Relaxed point defects in CuGaSTe (I212121)

Each is one defect in a periodic cell, named by the atoms that it adds and removes. Nearby atoms may have rearranged, and its site needn't be the most stable one. Unless it was free, the lattice is the bulk crystal's, which may come from another functional.

One S vacancy (Cu12Ga12S11Te12, charge -2), loosely relaxed in r2SCAN:
47
Lattice="8.5691 2.8263 5.6311 8.5691 -2.8263 -5.6311 0 11.3052 0" pbc="T T T"
Cu 8.652 4.236 -3.997
Cu 8.797 -1.148 -3.653
Ga 10.801 7.031 -3.555
S 7.039 5.609 -2.936
S 12.853 0.105 -2.786
S 10.113 2.826 -2.822
S 4.359 8.481 -2.82
S 7.044 0.042 -2.711
Ga 10.826 9.943 -2.079
Cu 8.754 6.795 -1.954
Cu 2.86 7.009 -1.814
Cu 8.654 1.409 -1.651
Cu 14.176 7.054 -1.681
Cu 2.907 1.359 -1.604
Cu 14.419 1.379 -1.611
Ga 5.714 4.218 -1.567
Ga 11.569 4.181 -1.543
Ga 5.625 9.896 -1.401
Te 7.327 8.344 -0.179
Te 12.675 8.512 -0.217
Te 4.348 5.822 -0.073
Te 1.486 8.321 -0.115
Te 7.118 2.687 -0.014
Te 1.477 2.786 0.03
Te 10.05 5.684 -0.041
Te 15.685 5.79 -0.001
Te 10.063 0.164 0.108
Te 12.915 2.658 0.059
Te 15.905 0.139 0.17
Te 4.107 11.278 0.203
Ga 14.195 9.898 1.388
Ga 8.572 4.204 1.527
Ga 2.994 4.298 1.525
Ga 8.551 9.96 1.495
Ga 14.285 4.257 1.551
Cu 5.846 7.098 1.604
Cu 11.473 7.122 1.588
Cu 5.61 1.423 1.667
Cu 11.433 1.473 1.81
S 9.924 8.458 2.744
S 7.226 5.654 2.811
S 12.86 5.653 2.806
S 4.279 8.38 2.77
S 7.117 11.306 2.809
S 9.92 2.849 2.878
Ga 8.574 7.1 4.095
Ga 8.547 12.65 4.126

One Te vacancy (Cu12Ga12S12Te11, charge +2), loosely relaxed in r2SCAN:
47
Lattice="8.5691 2.8263 5.6311 8.5691 -2.8263 -5.6311 0 11.3052 0" pbc="T T T"
Cu 8.662 4.296 -3.849
Cu 8.361 -1.699 -3.603
S 12.872 -0.154 -2.8
S 7.107 -0.005 -2.762
S 7.103 5.662 -2.828
S 12.836 5.654 -2.795
S 4.348 8.49 -2.815
S 10.089 8.469 -2.776
S 10.118 2.85 -2.735
Cu 8.61 1.418 -1.689
Cu 14.138 1.459 -1.733
Cu 8.49 7.159 -1.711
Ga 5.733 4.219 -1.554
Cu 14.401 6.963 -1.629
Ga 11.425 4.351 -1.455
Ga 5.631 9.962 -1.482
Ga 11.439 9.831 -1.443
Te 4.079 5.66 -0.146
Te 10.02 0.113 0.005
Te 4.187 0.225 0.025
Te 15.755 0.259 -0.034
Te 7.146 2.693 -0.031
Te 12.812 2.738 0.02
Te 9.95 5.861 -0.005
Te 12.96 8.342 0.022
Te 1.412 8.402 0.009
Te 7.019 8.368 0.012
Te 15.893 5.664 0.086
Ga 8.589 4.227 1.442
Ga 14.313 4.183 1.524
Ga 2.877 9.887 1.54
Ga 8.52 9.915 1.457
Ga 14.343 9.969 1.502
Cu 5.517 6.943 1.604
Cu 5.795 1.335 1.673
Cu 11.414 1.414 1.745
Cu 11.453 7.067 1.653
Ga 3.354 4.554 2.017
S 7.109 5.584 2.711
S 9.932 8.478 2.731
S 9.904 2.841 2.789
S 12.928 5.642 2.759
S 7.21 11.276 2.843
Cu 11.622 4.002 3.607
Ga 8.256 7.265 3.716
Cu 11.302 10.024 3.819
Ga 8.542 12.749 4.116

One Te vacancy (Cu12Ga12S12Te11, charge -2), relaxed in r2SCAN:
47
Lattice="8.5691 2.8263 5.6311 8.5691 -2.8263 -5.6311 0 11.3052 0" pbc="T T T"
Ga 10.756 0.759 -4.121
Cu 8.455 4.243 -3.954
Cu 8.976 -1.019 -3.865
S 12.822 -0.061 -2.753
S 7.092 0.035 -2.831
S 4.341 2.852 -2.847
S 9.986 2.905 -2.834
S 7.087 5.708 -2.778
S 12.81 5.679 -2.82
S 4.331 8.522 -2.803
S 10.087 8.53 -2.747
Cu 8.606 1.443 -1.708
Cu 14.298 1.388 -1.703
Cu 14.461 6.907 -1.652
Cu 2.91 7.057 -1.658
Ga 11.359 4.253 -1.577
Cu 8.523 7.161 -1.617
Ga 5.631 4.301 -1.504
Ga 5.617 10.039 -1.519
Ga 11.568 9.85 -1.448
Te 4.065 0.316 -0.068
Te 16.002 5.473 -0.109
Te 9.997 0.064 -0.017
Te 7.108 2.705 -0.043
Te 12.833 2.753 -0.029
Te 10.002 5.815 0.015
Te 1.409 8.395 0.004
Te 6.967 8.417 0.034
Te 13.087 8.366 0.028
Te 15.929 0.335 0.09
Te 3.987 5.466 0.087
Ga 8.482 4.258 1.477
Ga 14.333 4.305 1.456
Ga 2.848 9.942 1.533
Ga 14.401 10.043 1.55
Cu 5.544 6.883 1.637
Cu 11.487 7.155 1.645
Ga 8.577 9.842 1.553
Cu 5.68 1.383 1.697
Cu 11.396 1.436 1.66
S 9.915 2.881 2.774
S 7.17 5.616 2.766
S 10.021 8.537 2.779
S 7.205 11.316 2.817
Cu 11.029 4.664 3.851
Ga 9.245 6.427 4.105
Ga 8.569 12.784 4.104

One Ga vacancy (Cu12Ga11S12Te12, charge -3), loosely relaxed in r2SCAN:
47
Lattice="8.5691 2.8263 5.6311 8.5691 -2.8263 -5.6311 0 11.3052 0" pbc="T T T"
Cu 8.545 4.233 -3.989
Cu 8.578 -1.449 -3.86
S 7.09 -0.017 -2.792
S 12.819 0.058 -2.816
S 4.395 2.766 -2.811
S 10.044 2.85 -2.843
S 7.087 5.657 -2.835
S 12.808 5.661 -2.833
S 10.082 8.467 -2.77
Cu 14.298 7.167 -1.751
Cu 2.831 1.403 -1.699
Cu 8.662 1.359 -1.664
Cu 14.294 1.464 -1.674
Cu 2.83 7.001 -1.716
Cu 8.454 7.124 -1.648
Ga 5.723 4.249 -1.532
Ga 11.419 4.257 -1.545
Ga 5.744 9.757 -1.471
Ga 11.389 10.016 -1.459
Te 15.71 5.738 -0.065
Te 4.282 0.095 -0.023
Te 15.708 0.127 0.045
Te 7.152 2.711 -0.03
Te 12.797 2.699 0.019
Te 4.331 5.795 0.025
Te 9.988 5.776 -0.019
Te 1.4 8.391 -0.049
Te 12.84 8.362 -0.004
Te 1.438 2.685 0.06
Te 7.259 8.533 0.092
Te 9.854 11.247 0.075
Ga 8.568 4.24 1.523
Ga 14.333 4.19 1.503
Ga 2.872 4.262 1.52
Ga 2.832 9.907 1.517
Ga 14.241 9.89 1.522
Cu 11.302 1.321 1.623
Cu 5.809 7.133 1.642
Cu 5.663 1.459 1.724
Cu 11.477 6.971 1.753
S 7.139 11.389 2.747
S 9.913 2.821 2.818
S 7.24 5.661 2.836
S 10.042 8.366 2.804
S 12.861 11.291 2.798
Ga 8.423 12.682 4.037
Ga 8.72 7.091 4.066

One Ga vacancy (Cu12Ga11S12Te12, charge -2, atomic moments summing to 0.7 μB), relaxed in r2SCAN:
47
Lattice="8.5691 2.8263 5.6311 8.5691 -2.8263 -5.6311 0 11.3052 0" pbc="T T T"
Cu 8.525 4.215 -3.994
Cu 8.591 -1.438 -3.888
S 7.095 -0.017 -2.808
S 12.784 0.056 -2.791
S 4.385 2.768 -2.799
S 10.026 2.838 -2.836
S 7.095 5.671 -2.835
S 12.819 5.659 -2.837
S 4.307 8.459 -2.814
S 10.07 8.452 -2.796
Cu 2.834 1.387 -1.695
Cu 8.635 1.371 -1.661
Cu 14.301 1.458 -1.69
Cu 2.831 6.994 -1.706
Cu 14.3 7.172 -1.748
Cu 8.476 7.13 -1.65
Ga 5.732 4.255 -1.54
Ga 11.411 4.253 -1.548
Ga 5.755 9.792 -1.48
Ga 11.371 9.96 -1.474
Te 15.679 5.72 -0.064
Te 4.29 0.093 -0.011
Te 15.72 0.134 0.029
Te 7.13 2.714 -0.014
Te 12.773 2.662 0.007
Te 4.368 5.832 0.027
Te 10 5.776 -0.013
Te 1.391 8.371 -0.044
Te 12.84 8.368 0.005
Te 1.46 2.708 0.053
Te 7.359 8.594 0.091
Te 9.777 11.211 0.069
Ga 8.571 4.237 1.52
Ga 14.299 4.18 1.513
Ga 2.878 4.285 1.525
Ga 2.834 9.887 1.502
Ga 14.255 9.901 1.515
Cu 11.289 1.288 1.636
Cu 5.857 7.166 1.647
Cu 5.649 1.467 1.759
Cu 11.478 6.977 1.76
S 7.138 11.387 2.744
S 9.91 2.811 2.816
S 7.242 5.672 2.832
S 10.041 8.378 2.799
Ga 8.427 12.671 4.04
Ga 8.717 7.106 4.07

One interstitial S atom (Cu12Ga12S13Te12, charge -2), loosely relaxed in r2SCAN:
49
Lattice="8.5691 2.8263 5.6311 8.5691 -2.8263 -5.6311 0 11.3052 0" pbc="T T T"
Cu 7.992 4.499 -4.335
Cu 8.541 -1.463 -3.903
S 6.954 5.958 -2.924
S 7.628 2.833 -2.819
S 10.639 2.804 -2.794
S 10.047 8.479 -2.815
S 6.962 -0.298 -2.707
S 12.894 -0.095 -2.715
Cu 14.29 1.485 -1.67
Ga 5.945 4.053 -1.701
Cu 2.829 6.956 -1.658
Cu 8.54 7.117 -1.729
Cu 2.783 1.542 -1.586
Ga 11.739 4.242 -1.525
Ga 5.568 9.729 -1.47
Ga 11.358 9.944 -1.526
Cu 8.015 1.165 -1.31
Te 15.449 5.815 -0.452
Te 4.454 5.684 -0.154
Te 9.965 0.235 -0.05
Te 9.964 5.624 -0.138
Te 4.218 0.067 0.026
Te 15.736 0.133 -0.046
Te 7.167 8.347 0.049
Te 12.787 8.409 -0.03
Te 1.395 2.853 0.138
Te 1.393 8.239 0.057
Te 13.03 2.801 0.162
Te 6.892 2.66 0.443
Ga 3.174 4.231 1.53
Ga 2.784 9.841 1.524
Ga 8.677 9.889 1.476
Ga 14.129 10.06 1.469
Ga 8.583 4.174 1.557
Cu 11.354 6.936 1.584
Cu 11.401 1.527 1.659
Ga 14.515 4.429 1.704
Cu 5.722 6.992 1.673
Cu 5.592 1.057 1.973
S 10.017 8.429 2.739
S 4.313 8.564 2.711
S 7.263 5.653 2.818
S 12.793 5.653 2.818
S 7.412 11.305 2.814
S 12.693 11.308 2.818
S 10.014 2.875 2.892
Cu 5.584 10.245 3.644
Ga 8.585 7.134 4.076
Ga 8.675 12.718 4.157

One interstitial S atom (Cu12Ga12S13Te12, charge -1, atomic moments summing to 0.8 μB), relaxed in r2SCAN:
49
Lattice="8.5691 2.8263 5.6311 8.5691 -2.8263 -5.6311 0 11.3052 0" pbc="T T T"
Cu 8.047 4.458 -4.286
Cu 8.55 -1.491 -3.905
S 6.977 5.941 -2.893
S 7.513 2.828 -2.818
S 10.566 2.823 -2.813
S 10.068 8.478 -2.815
S 6.98 -0.289 -2.736
S 12.904 -0.069 -2.743
Cu 14.303 1.491 -1.685
Ga 5.849 4.085 -1.694
Cu 2.84 6.979 -1.667
Cu 8.549 7.143 -1.725
Cu 2.761 1.519 -1.579
Ga 11.696 4.239 -1.524
Ga 5.595 9.744 -1.467
Ga 11.387 9.941 -1.544
Cu 8.057 1.2 -1.352
Te 15.496 5.805 -0.396
Te 15.735 0.137 -0.052
Te 9.977 0.213 -0.052
Te 9.962 5.645 -0.14
Te 4.434 5.703 -0.13
Te 4.224 0.071 0.021
Te 12.792 8.411 -0.021
Te 1.39 2.832 0.139
Te 13.004 2.775 0.134
Te 1.406 8.266 0.052
Te 7.165 8.342 0.054
Te 6.929 2.671 0.396
Ga 3.127 4.237 1.526
Ga 2.818 9.843 1.544
Ga 8.667 9.885 1.48
Ga 14.164 10.041 1.468
Ga 8.615 4.192 1.563
Cu 11.332 6.959 1.577
Cu 11.409 1.5 1.668
Ga 14.419 4.392 1.697
Cu 5.734 6.986 1.686
Cu 5.612 1.09 1.949
S 4.333 8.547 2.744
S 10.017 8.452 2.746
S 7.273 5.652 2.816
S 12.736 5.652 2.816
S 7.391 11.305 2.815
S 12.74 11.305 2.816
S 10.015 2.854 2.884
Cu 5.612 10.214 3.682
Ga 8.616 7.114 4.068
Ga 8.665 12.725 4.15

One interstitial Te atom (Cu12Ga12S12Te13, charge -2), loosely relaxed in r2SCAN:
49
Lattice="8.5691 2.8263 5.6311 8.5691 -2.8263 -5.6311 0 11.3052 0" pbc="T T T"
Cu 7.942 4.675 -4.54
Cu 8.491 -1.433 -3.872
Ga 5.966 1.599 -3.882
S 6.918 5.99 -3.016
Te 8.107 2.825 -2.824
S 9.992 8.483 -2.815
S 12.907 -0.163 -2.715
S 6.921 -0.337 -2.61
S 10.964 2.677 -2.649
Cu 8.485 7.098 -1.761
Cu 14.258 1.478 -1.691
Ga 5.963 4.062 -1.748
Cu 2.827 6.905 -1.708
Cu 2.752 1.586 -1.581
Ga 11.847 4.326 -1.461
Ga 11.319 9.939 -1.541
Ga 5.518 9.671 -1.423
Cu 7.919 0.976 -1.079
Te 15.371 5.859 -0.48
Te 9.943 5.616 -0.176
Te 4.479 5.695 -0.201
Te 15.734 0.165 -0.068
Te 4.18 0.066 0.025
Te 10.006 0.222 0.01
Te 1.429 8.276 -0.022
Te 12.747 8.414 -0.037
Te 7.163 8.324 0.069
Te 13.077 2.812 0.213
Te 1.367 2.876 0.167
Te 6.801 2.642 0.477
Ga 14.088 10.108 1.414
Ga 3.276 4.164 1.459
Ga 8.542 4.176 1.526
Ga 2.736 9.865 1.53
Ga 8.684 9.872 1.483
Cu 11.325 6.905 1.578
Cu 11.411 1.587 1.692
Cu 5.699 6.99 1.684
Cu 5.578 12.29 1.997
S 9.988 8.383 2.745
S 4.306 8.608 2.683
S 7.232 5.653 2.818
S 12.785 5.659 2.818
S 7.43 11.299 2.815
S 12.66 11.306 2.809
S 9.994 2.932 2.874
Cu 5.556 10.293 3.612
Ga 8.531 7.148 4.1
Ga 8.67 12.756 4.127

One interstitial Te atom (Cu12Ga12S12Te13, charge -1, atomic moments summing to 0.7 μB), loosely relaxed in r2SCAN:
49
Lattice="8.5691 2.8263 5.6311 8.5691 -2.8263 -5.6311 0 11.3052 0" pbc="T T T"
Cu 7.937 4.735 -4.51
Cu 8.499 -1.465 -3.876
S 6.898 6.018 -2.975
Te 7.969 2.827 -2.829
S 10.021 8.481 -2.816
S 12.938 -0.137 -2.742
S 10.879 2.725 -2.703
S 6.909 -0.361 -2.646
Ga 5.862 4.118 -1.752
Cu 8.497 7.123 -1.755
Cu 14.284 1.481 -1.699
Cu 2.827 6.915 -1.703
Cu 2.741 1.562 -1.565
Ga 11.362 9.932 -1.563
Ga 11.811 4.32 -1.477
Ga 5.516 9.666 -1.419
Cu 7.944 0.927 -1.118
Te 15.431 5.857 -0.411
Te 9.939 5.625 -0.176
Te 4.457 5.706 -0.162
Te 15.733 0.16 -0.066
Te 4.193 0.071 0.028
Te 10.031 0.201 -0.005
Te 1.454 8.277 0.009
Te 12.761 8.407 -0.041
Te 7.166 8.324 0.069
Te 13.051 2.796 0.175
Te 1.362 2.859 0.17
Te 6.867 2.639 0.401
Ga 14.078 10.115 1.412
Ga 3.235 4.166 1.47
Ga 8.573 4.183 1.54
Ga 2.778 9.866 1.549
Ga 8.686 9.869 1.478
Cu 11.317 6.924 1.56
Cu 11.406 1.579 1.693
Cu 5.721 6.989 1.694
Ga 14.434 4.366 1.76
Cu 5.62 1.023 1.967
S 9.997 8.398 2.744
S 4.346 8.596 2.715
S 7.249 5.653 2.818
S 12.738 5.658 2.819
S 7.431 11.304 2.813
S 12.66 11.308 2.812
S 9.993 2.908 2.885
Cu 5.606 10.269 3.639
Ga 8.568 7.135 4.09
Ga 8.675 12.742 4.151

One interstitial Ga atom (Cu12Ga13S12Te12, charge +3), loosely relaxed in r2SCAN:
49
Lattice="8.5691 2.8263 5.6311 8.5691 -2.8263 -5.6311 0 11.3052 0" pbc="T T T"
Cu 8.595 -1.471 -3.974
Cu 8.575 4.3 -3.941
S 9.943 2.709 -2.942
S 12.731 5.595 -2.866
S 12.807 0.05 -2.835
S 4.426 2.77 -2.812
S 7.123 5.661 -2.803
S 4.348 8.523 -2.799
S 10.057 8.478 -2.832
S 7.212 -0.138 -2.711
Cu 2.871 1.392 -1.728
Cu 14.219 1.508 -1.687
Ga 11.203 4.147 -1.741
Cu 2.841 7.098 -1.749
Cu 8.535 7.154 -1.723
Cu 8.564 1.401 -1.639
Cu 14.247 7.022 -1.617
Ga 11.35 9.984 -1.621
Ga 5.739 4.287 -1.485
Ga 5.709 9.852 -1.439
Te 9.922 5.722 -0.072
Te 4.316 0.163 0.006
Te 10.05 0.176 0.046
Te 15.653 0.173 -0.015
Te 1.429 2.677 -0.039
Te 7.141 2.716 0.016
Te 12.835 2.866 -0.004
Ga 12.846 5.748 0
Te 15.792 5.709 0.03
Te 4.269 5.812 -0.034
Te 1.421 8.377 -0.026
Te 12.864 8.562 -0.003
Te 7.156 8.344 0.064
Ga 2.885 4.207 1.427
Ga 2.838 9.939 1.465
Ga 8.592 9.91 1.525
Ga 8.559 4.183 1.593
Cu 11.464 7.04 1.613
Ga 14.365 9.975 1.626
Cu 5.734 1.406 1.748
Cu 11.48 1.487 1.713
Ga 14.514 4.112 1.704
Cu 5.699 7.026 1.707
S 9.934 2.798 2.839
S 7.195 5.638 2.806
S 9.994 8.455 2.768
S 7.158 11.253 2.849
Ga 8.629 7.014 4.017
Ga 8.51 12.723 4.139

One interstitial Ga atom (Cu12Ga13S12Te12, charge +1), relaxed in r2SCAN:
49
Lattice="8.5691 2.8263 5.6311 8.5691 -2.8263 -5.6311 0 11.3052 0" pbc="T T T"
Cu 7.984 4.671 -4.408
Cu 8.542 -1.452 -3.94
S 10.583 2.884 -2.877
S 6.946 -0.175 -2.835
S 12.877 -0.068 -2.766
S 4.332 2.836 -2.828
Ga 8.213 2.806 -2.82
S 6.964 5.834 -2.827
S 10.034 8.491 -2.833
Cu 14.21 7.314 -1.856
Cu 2.821 1.496 -1.675
Cu 14.298 1.461 -1.718
Cu 2.799 7.017 -1.719
Cu 8.546 7.128 -1.718
Ga 5.687 4.277 -1.573
Ga 11.372 9.917 -1.553
Ga 11.648 4.372 -1.507
Ga 5.564 9.79 -1.501
Cu 7.94 0.976 -1.231
Te 15.51 5.742 -0.224
Te 9.978 5.747 -0.083
Te 4.231 0.112 -0.013
Te 15.698 0.137 -0.03
Te 9.971 0.164 -0.03
Te 12.872 2.711 0.015
Te 4.311 5.795 -0.047
Te 1.407 8.351 -0.013
Te 7.129 8.372 -0.003
Te 12.788 8.399 -0.021
Te 1.399 2.763 0.056
Te 6.929 2.77 0.202
Ga 3.075 4.137 1.474
Ga 8.599 4.249 1.526
Ga 14.256 4.229 1.54
Ga 2.815 9.9 1.517
Ga 8.603 9.881 1.495
Ga 14.152 10.007 1.463
Cu 11.367 1.48 1.683
Cu 5.735 7.049 1.686
Cu 11.4 7.007 1.652
Cu 5.635 1.198 1.838
S 4.321 8.583 2.74
S 9.968 2.883 2.829
S 7.225 5.666 2.801
S 9.965 8.453 2.766
S 7.3 11.322 2.804
S 12.753 11.307 2.793
Ga 8.595 7.089 4.071
Ga 8.607 12.766 4.105

One interstitial Ga atom (Cu12Ga13S12Te12, charge +2, atomic moments summing to 0.8 μB), loosely relaxed in r2SCAN:
49
Lattice="8.5691 2.8263 5.6311 8.5691 -2.8263 -5.6311 0 11.3052 0" pbc="T T T"
Cu 8.007 4.705 -4.36
Cu 8.546 -1.474 -3.956
S 6.942 -0.182 -2.871
S 10.55 2.885 -2.883
S 4.319 2.838 -2.828
Ga 8.214 2.82 -2.823
S 6.959 5.848 -2.795
S 10.038 8.491 -2.832
Cu 14.244 7.29 -1.814
Cu 2.82 1.496 -1.674
Cu 14.294 1.457 -1.725
Cu 2.795 7.019 -1.719
Cu 8.551 7.151 -1.705
Ga 5.648 4.294 -1.569
Ga 11.391 9.911 -1.566
Ga 11.618 4.376 -1.494
Ga 5.564 9.792 -1.506
Cu 7.978 0.955 -1.293
Te 15.557 5.739 -0.15
Te 9.963 5.76 -0.074
Te 4.228 0.112 -0.02
Te 15.685 0.134 -0.035
Te 9.98 0.154 -0.03
Te 1.387 2.749 0.047
Te 12.851 2.697 -0.007
Te 4.292 5.801 -0.029
Te 1.419 8.362 -0.009
Te 7.115 8.374 0
Te 12.794 8.396 -0.012
Te 6.986 2.765 0.131
Ga 3.053 4.124 1.466
Ga 14.205 4.204 1.537
Ga 8.604 4.262 1.546
Ga 2.831 9.903 1.536
Ga 8.598 9.873 1.491
Ga 14.149 10.012 1.47
Cu 11.395 7.011 1.648
Cu 11.361 1.479 1.688
Cu 5.725 7.052 1.692
Cu 5.673 1.215 1.789
S 4.332 2.759 2.832
S 9.963 2.879 2.829
S 7.212 5.669 2.802
S 9.962 8.457 2.767
S 4.337 8.574 2.777
S 7.296 11.32 2.804
S 12.747 11.31 2.796
Ga 8.604 7.079 4.055
Ga 8.604 12.771 4.111

S in place of one Cu atom (Cu11Ga12S13Te12, charge +1), loosely relaxed in r2SCAN:
48
Lattice="8.5691 2.8263 5.6311 8.5691 -2.8263 -5.6311 0 11.3052 0" pbc="T T T"
Cu 8.529 4.227 -3.947
S 8.914 9.052 -3.081
S 6.94 0.127 -2.897
S 10.003 2.824 -2.85
S 7.128 5.672 -2.794
S 10.694 8.231 -2.525
Cu 8.467 1.429 -1.763
Cu 14.219 1.611 -1.825
Cu 2.738 1.467 -1.654
Cu 2.817 7.13 -1.741
Cu 14.297 7.103 -1.721
Cu 8.583 7.221 -1.706
Ga 11.384 4.247 -1.606
Ga 5.683 9.975 -1.632
Ga 5.679 4.28 -1.546
Ga 11.711 10.078 -1.354
Te 15.621 0.23 -0.182
Te 9.925 0.097 -0.055
Te 4.285 0.14 -0.048
Te 7.116 2.743 -0.029
Te 12.774 2.763 -0.034
Te 4.158 5.731 -0.038
Te 9.995 5.82 -0.038
Te 15.656 5.772 -0.003
Te 1.361 8.404 -0.03
Te 7.034 8.363 -0.017
Te 1.228 2.544 0.13
Te 12.978 8.391 0.094
Ga 3.064 9.714 1.377
Ga 2.728 4.153 1.493
Ga 8.583 4.24 1.474
Ga 14.124 4.328 1.542
Ga 8.54 9.848 1.526
Ga 14.408 9.979 1.53
Cu 11.381 1.372 1.629
Cu 5.71 1.407 1.665
Cu 5.657 6.892 1.656
Cu 11.383 7.159 1.681
S 9.956 2.839 2.761
S 4.29 2.892 2.76
S 7.251 5.689 2.754
S 12.78 5.733 2.846
S 4.351 8.407 2.794
S 9.914 8.475 2.843
S 7.186 11.31 2.769
S 12.907 11.319 2.767
Ga 8.514 12.791 4.047
Ga 8.554 7.036 4.167

S in place of one Ga atom (Cu12Ga11S13Te12, charge +1), loosely relaxed in r2SCAN:
48
Lattice="8.5691 2.8263 5.6311 8.5691 -2.8263 -5.6311 0 11.3052 0" pbc="T T T"
Cu 8.517 4.262 -3.983
Cu 8.585 -1.462 -3.91
S 10.004 2.837 -2.858
S 7.124 -0.048 -2.809
S 4.448 2.715 -2.784
S 12.795 5.609 -2.834
S 7.081 5.674 -2.837
S 4.329 8.449 -2.806
S 10.062 8.421 -2.848
S 12.709 0.058 -2.749
Cu 2.859 1.405 -1.689
Cu 8.585 1.407 -1.715
Cu 14.279 1.445 -1.726
Cu 2.88 6.947 -1.738
Cu 8.557 7.049 -1.708
Cu 14.253 7.087 -1.736
Ga 5.726 4.244 -1.535
Ga 11.39 4.211 -1.548
Ga 5.741 9.827 -1.519
Ga 11.362 9.842 -1.513
Te 15.734 5.726 -0.084
Te 1.419 8.311 -0.084
Te 4.296 0.071 -0.007
Te 9.918 0.146 0.032
Te 15.685 0.155 0.006
Te 1.457 2.672 0.041
Te 7.147 2.727 -0.002
Te 12.835 2.686 -0.006
Te 4.339 5.788 0.029
Te 10.012 5.754 -0.009
Te 12.847 8.335 -0.006
Te 7.229 8.373 0.051
Ga 14.35 4.186 1.501
Ga 2.835 4.264 1.515
Ga 8.567 4.255 1.532
Ga 2.856 9.825 1.479
Ga 14.256 9.9 1.506
Cu 11.415 1.36 1.679
Cu 5.549 1.583 1.651
Cu 11.569 6.845 1.714
Cu 5.797 7.087 1.698
S 8.281 10.316 1.786
S 9.963 2.834 2.799
S 7.243 5.655 2.845
S 10.192 8.248 2.787
S 6.943 11.564 2.846
Ga 8.74 7.067 4.056
Ga 8.598 12.806 4.152

Te in place of one Cu atom (Cu11Ga12S12Te13, charge +3), loosely relaxed in r2SCAN:
48
Lattice="8.5691 2.8263 5.6311 8.5691 -2.8263 -5.6311 0 11.3052 0" pbc="T T T"
Cu 8.534 4.197 -3.916
Te 8.624 -1.518 -3.266
S 6.734 0.244 -2.776
S 10.03 2.808 -2.833
S 7.136 5.666 -2.794
S 10.506 8.187 -2.66
Cu 14.324 7.066 -1.762
Cu 2.81 1.395 -1.723
Cu 8.513 1.37 -1.745
Cu 14.298 1.546 -1.738
Cu 2.801 7.074 -1.747
Cu 8.622 7.168 -1.737
Ga 11.401 4.246 -1.588
Ga 5.712 4.244 -1.541
Ga 5.537 9.903 -1.541
Ga 11.651 9.94 -1.429
Te 9.967 0.074 -0.069
Te 4.238 5.759 -0.054
Te 7.081 8.363 -0.088
Te 4.248 0.133 0.02
Te 15.673 0.143 -0.016
Te 1.472 2.738 0.046
Te 7.145 2.709 -0.032
Te 12.776 2.71 -0.044
Te 10.016 5.802 -0.031
Te 15.674 5.783 -0.003
Te 1.387 8.313 -0.007
Te 12.971 8.345 0.047
Ga 14.029 4.404 1.418
Ga 3.049 9.667 1.4
Ga 8.6 4.229 1.465
Ga 8.515 9.872 1.515
Ga 2.91 4.267 1.598
Ga 14.305 9.883 1.596
Cu 5.729 1.409 1.663
Cu 11.367 1.412 1.666
Cu 5.73 6.913 1.657
Cu 11.37 7.161 1.677
S 9.944 2.821 2.788
S 4.35 2.85 2.825
S 7.258 5.641 2.779
S 12.763 5.743 2.832
S 4.362 8.379 2.794
S 9.897 8.487 2.808
S 7.19 11.332 2.784
S 12.832 11.287 2.771
Ga 8.515 7.089 4.104
Ga 8.604 12.701 4.077

Te in place of one Cu atom (Cu11Ga12S12Te13, charge +1, atomic moments summing to 1.4 μB), loosely relaxed in r2SCAN:
48
Lattice="8.5691 2.8263 5.6311 8.5691 -2.8263 -5.6311 0 11.3052 0" pbc="T T T"
Cu 8.524 4.212 -3.944
Te 8.673 9.523 -3.102
S 10.025 2.829 -2.862
S 4.337 8.485 -2.85
S 6.832 0.214 -2.774
S 7.137 5.67 -2.799
S 10.61 8.074 -2.492
Cu 14.226 1.54 -1.831
Cu 2.833 7.111 -1.754
Cu 2.803 1.451 -1.737
Cu 8.522 1.484 -1.727
Cu 14.297 7.089 -1.737
Ga 11.394 4.239 -1.584
Ga 5.7 4.264 -1.55
Cu 8.538 7.135 -1.638
Ga 5.602 9.941 -1.53
Ga 11.645 9.972 -1.415
Te 9.967 0.112 -0.058
Te 15.633 0.164 -0.141
Te 4.223 5.754 -0.05
Te 4.215 0.145 0.004
Te 1.36 2.717 -0.042
Te 7.115 2.735 -0.012
Te 12.795 2.719 -0.048
Te 10.004 5.761 0.006
Te 15.683 5.774 -0.034
Te 1.386 8.345 -0.028
Te 7.031 8.376 0.031
Te 12.971 8.378 0.074
Ga 14.11 4.356 1.443
Ga 3.035 9.684 1.42
Ga 2.8 4.22 1.481
Ga 8.6 4.204 1.503
Ga 8.539 9.902 1.503
Ga 14.37 9.936 1.545
Cu 5.701 1.394 1.666
Cu 11.404 1.372 1.655
Cu 5.689 6.896 1.69
Cu 11.393 7.144 1.674
S 9.972 2.802 2.779
S 4.263 2.856 2.756
S 7.251 5.645 2.767
S 12.814 5.732 2.806
S 4.353 8.379 2.809
S 9.925 8.521 2.775
S 7.192 11.33 2.783
Ga 8.564 7.103 4.06
Ga 8.572 12.74 4.067

Te in place of one Cu atom (Cu11Ga12S12Te13, charge +2, atomic moments summing to 0.7 μB), loosely relaxed in r2SCAN:
48
Lattice="8.5691 2.8263 5.6311 8.5691 -2.8263 -5.6311 0 11.3052 0" pbc="T T T"
Cu 8.535 4.207 -3.929
Te 8.68 9.591 -3.134
S 6.807 0.235 -2.764
S 10.024 2.822 -2.835
S 7.144 5.683 -2.807
S 10.609 8.141 -2.579
Cu 14.25 1.577 -1.832
Cu 2.81 7.102 -1.769
Cu 2.783 1.426 -1.694
Cu 8.525 1.468 -1.697
Cu 14.31 7.08 -1.747
Cu 8.622 7.157 -1.702
Ga 11.415 4.241 -1.596
Ga 5.568 9.943 -1.566
Ga 5.705 4.273 -1.549
Ga 11.66 9.993 -1.384
Te 15.622 0.147 -0.174
Te 4.2 5.758 -0.064
Te 7.07 8.367 -0.078
Te 4.241 0.137 0.01
Te 9.963 0.097 -0.02
Te 7.113 2.743 -0.007
Te 12.795 2.72 -0.047
Te 10.028 5.784 -0.021
Te 15.66 5.782 0.002
Te 1.367 8.335 -0.038
Te 1.377 2.67 0.094
Te 12.965 8.354 0.066
Ga 3.041 9.658 1.379
Ga 8.611 4.223 1.475
Ga 14.064 4.369 1.465
Ga 8.538 9.854 1.521
Ga 14.357 9.922 1.531
Ga 2.838 4.237 1.552
Cu 5.71 1.399 1.673
Cu 11.401 1.39 1.66
Cu 5.694 6.889 1.651
Cu 11.382 7.153 1.686
S 7.258 5.666 2.748
S 9.966 2.822 2.775
S 4.3 2.861 2.789
S 12.774 5.737 2.844
S 4.369 8.384 2.783
S 9.901 8.463 2.826
S 7.189 11.306 2.764
S 12.886 11.295 2.763
Ga 8.567 12.726 4.035
Ga 8.505 7.069 4.129
